Relaxed structures: amorphous Fe70Co15B10Si5

A learned potential made each cell by melting and quenching, and DFT then relaxed it at 0 K.

A cell of the glass, with its volume free (B10Co14Fe68Si5), relaxed in r2SCAN:
97
Lattice="10.2663 0 0 0 10.2663 0 0 0 10.2663" pbc="T T T"
B 3.923 4.07 0.044
Fe 0.508 2.799 0.215
Fe 6.155 6.666 0.483
Fe 2.151 5.224 0.604
Fe 4.025 7.478 0.634
Fe 4.632 1.306 0.716
Fe 1.792 7.807 0.666
Fe 5.855 9.337 0.652
Fe 2.737 2.74 0.925
Fe 9.52 0.956 1.041
Fe 1.661 0.261 1.22
Co 10.038 8.696 1.302
Fe 7.201 2.003 1.442
Fe 10.071 5.729 1.509
Co 7.394 4.674 1.573
Fe 4.434 5.343 1.618
Fe 8.034 7.161 1.836
B 1.107 3.923 1.853
Co 3.832 9.452 1.953
Fe 9.317 3.366 2.094
Fe 7.971 9.734 2.092
Fe 5.089 3.106 2.437
Co 6.124 8.298 2.698
Co 2.916 4.02 2.847
Fe 1.808 6.37 2.761
B 10.186 10.096 2.81
Fe 5.962 0.686 2.914
Fe 3.291 1.228 2.907
Fe 0.914 1.925 2.959
Si 3.975 7.406 3.134
Fe 6.113 5.732 3.277
Fe 1.868 9.096 3.327
Fe 7.269 3.321 3.523
Fe 9.653 7.91 3.491
Fe 8.715 5.492 3.647
Fe 8.726 1.251 3.724
Fe 0.828 4.417 3.839
B 7.529 7.221 4.07
B 9.301 3.326 4.152
Fe 4.537 9.665 4.244
B 4.647 1.626 4.387
Fe 3.48 5.552 4.683
Fe 2.941 2.881 4.77
Fe 7.499 9.287 4.846
Fe 5.359 3.649 4.938
Co 5.553 7.485 4.865
Fe 0.977 6.655 5.04
Fe 0.058 9.739 4.977
Fe 2.505 0.46 5.188
Fe 6.572 1.235 5.213
Fe 0.42 2.313 5.356
Co 3.015 8.059 5.381
Fe 7.008 5.563 5.627
Fe 9.6 4.769 5.717
Co 8.987 7.24 5.714
Fe 7.967 3.168 5.801
Si 1.537 4.303 6.175
Fe 8.828 0.973 6.316
Fe 4.625 1.665 6.523
Fe 4.938 9.182 6.534
Co 3.775 4.233 6.726
Fe 4.72 6.586 6.81
Co 6.986 7.829 6.785
Si 1.188 8.373 6.826
Co 2.366 2.267 7.049
Si 0.77 0.597 7.1
Fe 2.409 6.207 7.089
Co 5.908 4.156 7.286
Fe 7.048 10.066 7.387
Fe 0.096 6.123 7.534
Fe 9.252 8.967 7.472
Fe 3.017 10.143 7.572
Fe 10.217 3.033 7.704
Fe 7.137 2.238 7.905
Fe 8.306 4.578 7.853
B 8.48 6.881 7.931
Fe 6.507 6.142 8.346
Fe 2.886 7.94 8.506
Fe 5.169 0.469 8.716
Fe 4.378 2.81 8.736
Fe 2.219 4.054 8.737
Fe 9.417 1.047 8.769
Co 5.263 8.24 8.752
Fe 4.142 5.729 9.086
B 1.756 6.262 9.107
Fe 2.014 1.427 9.217
Fe 0.911 9.543 9.2
Fe 7.604 8.228 9.367
Si 0.095 4.859 9.484
Fe 10.012 7.448 9.533
Fe 7.436 0.435 9.846
B 6.252 2.118 9.777
Fe 8.405 3.1 9.91
Fe 8.277 5.798 9.937
B 9.199 9.51 9.851
Co 3.428 9.71 9.935
Fe 6.056 4.156 9.971

A cell of the glass, with its volume free (B10Co16Fe72Si5), relaxed in r2SCAN:
103
Lattice="10.4951 0 0 0 10.4951 0 0 0 10.4951" pbc="T T T"
Fe 5.48 4.548 0.044
Fe 8.818 9.983 0.112
B 2.556 6.56 0.285
Fe 10.341 1.529 0.38
Fe 7.191 6.555 0.55
Fe 1.527 4.496 0.893
Fe 9.378 7.73 0.92
Fe 6.656 10.43 0.857
B 7.58 8.514 1.287
Fe 5.796 2.294 1.418
Fe 7.377 4.217 1.506
Fe 0.399 9.76 1.482
Fe 4.262 0.308 1.568
Si 3.718 3.564 1.554
Fe 3.327 8.383 1.621
Fe 2.024 1.698 1.665
Fe 1.218 7.125 1.835
Fe 9.6 5.538 1.883
Fe 8.351 1.588 1.971
Fe 5.685 8.524 2.032
Si 0.104 3.207 2.119
Co 3.273 5.797 2.079
Si 5.579 5.887 2.07
Fe 8.415 9.517 2.857
Co 7.473 7.032 2.955
Fe 2.277 10.086 2.974
Fe 6.302 0.368 3.141
Co 0.016 1.169 3.157
Co 2.19 3.506 3.193
Co 8.769 3.643 3.229
Fe 9.992 7.655 3.256
Co 4.669 4.219 3.472
Fe 4.179 1.786 3.607
Co 6.594 2.631 3.59
Fe 0.964 5.418 3.821
Fe 4.836 7.025 3.918
Fe 6.755 4.914 4.133
Fe 2.439 7.631 4.087
B 3.155 5.478 4.161
Fe 4.326 9.713 4.163
Fe 0.276 9.675 4.296
Fe 8.412 0.844 4.517
Fe 8.997 5.632 4.54
Fe 0.072 3.129 4.641
B 8.415 7.637 4.627
Co 1.933 1.327 4.685
Fe 6.613 8.98 4.742
Fe 3.111 3.591 5.281
Co 6.134 1.038 5.415
Co 8.108 3.061 5.358
Fe 0.389 7.361 5.393
Fe 8.886 9.254 5.644
Co 4.756 5.346 5.705
Fe 6.74 6.715 5.733
Fe 2.377 9.638 5.673
Fe 5.622 3.225 5.953
Fe 3.853 1.339 6.077
Fe 4.144 7.695 6.129
Fe 10.361 0.924 6.166
Fe 2.307 5.718 6.169
Fe 10.416 4.926 6.295
B 7.207 10.314 6.546
B 9.651 2.959 6.577
B 2.145 7.765 6.585
Fe 1.333 2.963 6.732
Fe 8.958 6.988 6.744
Co 5.044 9.839 6.79
Fe 7.508 4.611 6.932
Fe 0.433 9.116 7.094
Co 7.053 8.456 7.306
Fe 7.895 1.836 7.353
Fe 1.908 0.844 7.548
Fe 3.522 3.305 7.738
Fe 0.715 6.877 7.806
Fe 8.79 9.908 7.945
Fe 5.091 5.3 8.009
Fe 2.834 9.166 8.12
Si 5.087 7.879 8.306
Fe 4.18 0.856 8.448
Co 9.425 5.281 8.38
Fe 10.035 2.481 8.464
Fe 1.244 4.597 8.511
Fe 5.814 2.777 8.639
Fe 7.15 6.42 8.578
Fe 6.641 0.195 8.672
Fe 2.946 6.799 8.667
Fe 9.26 7.811 9.035
Fe 0.326 10.426 9.126
B 8.903 0.992 9.208
Co 7.53 4.258 9.437
Fe 1.687 2.404 9.452
Fe 3.266 4.712 9.789
Fe 6.895 8.553 9.812
Fe 4.58 9.495 10.03
B 5.528 1.134 10.142
Fe 1.481 8.368 10.085
B 8.892 5.873 10.242
Fe 0.477 6.196 10.152
Si 2.397 0.13 10.301
Co 7.593 2.039 10.257
Fe 3.813 2.218 10.322
Fe 9.759 3.906 10.449
Fe 4.71 6.923 10.472

A cell of the glass, with its volume free (B10Co14Fe68Si5), relaxed in r2SCAN:
97
Lattice="10.271 0 0 0 10.271 0 0 0 10.271" pbc="T T T"
Fe 8.754 6.416 0.007
B 7.705 1.015 0.19
Fe 0.859 2.07 0.213
B 8.084 4.295 0.155
Co 2.324 5.363 0.379
Fe 7.892 9.07 0.408
Co 10.243 4.423 0.483
Fe 6.331 5.399 0.543
Fe 6.077 0.182 1.029
Fe 6.753 2.83 1.04
Fe 2.844 8.086 0.973
B 7.246 7.181 1.056
Fe 5.339 7.986 1.072
Fe 4.435 1.787 1.28
Fe 9.1 2.583 1.326
B 4.957 3.847 1.446
Fe 0.517 6.485 1.408
Fe 2.533 0.422 1.453
Co 2.653 3.298 1.456
Co 10.25 0.264 1.605
B 4.299 9.641 1.678
Fe 4.199 5.772 1.82
Fe 8.867 7.956 2.224
B 1.201 1.891 2.264
Fe 8.534 5.356 2.349
Fe 8.001 0.726 2.442
Si 1.069 8.582 2.364
Fe 0.653 4.186 2.796
Fe 6.328 4.441 2.913
Fe 6.313 6.864 2.887
Fe 2.204 6.469 3.084
Fe 6.162 9.332 3.151
B 2.822 4.524 3.296
Fe 3.852 8.229 3.287
Fe 4.125 0.555 3.416
Fe 4.396 3.216 3.374
Fe 1.786 0.228 3.681
Fe 9.979 1.932 3.684
Fe 9.748 9.597 3.797
Co 6.145 1.561 3.865
Fe 2.221 2.563 3.996
Fe 7.907 3.011 4.036
Co 10.174 6.813 3.962
Fe 4.513 5.682 4.234
Fe 7.868 7.984 4.42
Co 9.42 4.597 4.654
Co 8.152 0.505 4.918
Co 7.089 5.709 4.932
Si 1.407 8.447 4.901
Fe 1.612 5.19 5.026
B 0.593 3.236 5.069
Fe 5.434 7.736 5.079
Fe 5.835 3.632 5.379
Fe 4.103 1.679 5.525
Fe 3.462 9.527 5.581
Fe 5.979 10.042 5.582
Fe 0.689 0.661 5.708
Si 3.573 4.125 5.655
Fe 3.162 7.027 5.853
Co 9.508 8.663 5.928
Fe 9.304 2.366 6.178
Fe 9.04 6.359 6.231
Fe 1.958 2.826 6.636
Fe 7.873 4.076 6.611
Co 6.744 1.847 6.676
Co 0.95 7.038 6.705
Fe 5.319 5.736 6.812
Fe 7.147 8.067 6.772
Fe 0.297 4.458 6.906
Si 8.721 0.195 7.187
Fe 2.538 0.518 7.403
Fe 4.765 8.37 7.453
Si 4.84 0.558 7.555
Fe 4.351 3.038 7.603
Fe 2.823 5.443 7.729
Fe 0.583 9.388 7.697
Fe 0.41 1.711 8.128
Fe 7.68 5.87 8.22
Fe 2.502 8.196 8.286
Fe 8.876 8.146 8.387
Fe 6.847 9.951 8.622
Co 8.14 2.019 8.737
Fe 6.567 3.797 8.676
Co 9.279 4.001 8.717
Fe 0.437 6.137 8.779
B 5.612 5.592 8.89
Fe 1.718 3.759 9.025
Fe 6.394 7.559 9.237
Fe 3.152 1.75 9.39
Fe 5.737 1.701 9.396
Fe 9.423 0.221 9.562
Fe 4.071 6.746 9.582
Fe 4.232 9.678 9.721
Fe 1.65 10.114 9.672
Fe 4.316 4.103 9.808
B 1.85 7.093 9.851
Fe 0.168 8.37 10.257

A cell of the glass, with its volume free (B10Co16Fe72Si5), relaxed in r2SCAN:
103
Lattice="10.4803 0 0 0 10.4803 0 0 0 10.4803" pbc="T T T"
Co 1.283 10.037 0.002
Fe 2.123 1.915 0.052
Fe 7.17 7.57 0.055
Fe 4.599 8.104 0.085
Fe 2.595 6.605 0.206
Fe 9.719 3.074 0.336
Co 3.869 10.436 0.288
B 4.202 2.624 0.379
Fe 9.41 9.093 0.433
Fe 7.743 5.226 0.556
B 2.599 8.671 0.573
Fe 0.366 5.737 0.862
Si 5.873 1.463 0.968
Fe 3.013 4.301 1.011
Fe 8.194 0.567 1.278
Fe 7.635 3.031 1.434
B 4.161 6.141 1.507
Fe 5.26 4.079 1.737
Fe 0.172 0.665 1.764
Co 1.039 8.216 1.848
B 7.612 8.927 1.809
Co 8.762 7.044 1.878
Fe 0.996 3.225 1.951
Fe 6.001 7.096 2.017
Fe 2.415 10.263 2.153
Fe 3.805 1.859 2.29
Fe 3.669 8.122 2.298
Fe 5.589 9.81 2.296
Fe 9.329 4.628 2.374
Fe 2.195 6.001 2.57
Co 9.522 9.215 2.879
Fe 6.98 5.181 2.974
Co 9.32 2.007 3.161
Fe 6.321 2.109 3.251
Fe 0.095 6.79 3.398
Fe 2.856 3.804 3.463
Fe 7.681 10.388 3.53
Fe 4.443 5.916 3.603
Fe 1.459 1.621 3.842
B 5.126 3.82 3.829
Fe 7.597 7.849 3.819
Co 1.143 9.614 4.067
Fe 0.236 4.232 4.189
Fe 8.084 3.525 4.329
Fe 3.493 10.158 4.29
Fe 2.609 7.815 4.395
Co 5.215 8.235 4.351
Si 5.734 0.33 4.695
Fe 3.883 2.025 4.725
Fe 8.724 5.798 4.75
Fe 9.767 0.214 4.918
Fe 2.068 5.577 4.972
Fe 6.272 5.38 5.202
Co 9.697 8.069 5.155
B 0.148 6.237 5.443
Fe 4.053 4.387 5.547
Fe 5.917 2.947 5.623
Fe 7.783 1.502 5.704
Si 1.907 3.262 5.66
Fe 10.112 2.415 5.792
Fe 7.582 9.545 5.807
Fe 1.996 0.904 6.099
Fe 4.216 6.812 6.108
Fe 7.213 7.145 6.417
Fe 3.132 9.169 6.541
Si 0.742 9.454 6.47
Co 7.998 4.358 6.63
Si 5.538 8.912 6.581
Co 4.683 0.663 6.702
Fe 1.563 7.236 6.661
Fe 0.134 4.643 6.799
B 9.223 8.884 6.84
Fe 3.702 2.632 7.237
Fe 2.506 4.911 7.343
Fe 9.509 6.769 7.256
Co 9.325 0.37 7.479
Fe 5.337 4.946 7.565
Fe 6.629 2.696 7.821
Fe 6.876 0.189 7.908
Fe 1.186 2.55 7.922
Co 9.167 2.707 8.017
Fe 8 8.53 8.434
Fe 2.554 0.562 8.48
Fe 3.626 6.607 8.479
Fe 5.807 7.529 8.453
Fe 7.415 5.736 8.609
Co 4.639 9.578 8.584
Fe 10.412 8.978 8.667
Fe 1.004 6.439 8.8
Fe 2.432 8.609 8.922
Co 9.586 4.814 8.997
Fe 4.934 1.443 9.18
Fe 3.695 3.904 9.266
B 8.506 10.292 9.432
B 7.999 3.651 9.547
Fe 10.241 1.037 9.629
Fe 7.606 1.637 9.725
Fe 1.288 4.158 9.69
Fe 9.361 6.947 9.845
Co 5.999 3.565 9.972
Fe 5.284 5.786 10.242
B 0.845 7.928 10.335
Fe 6.497 9.842 10.317
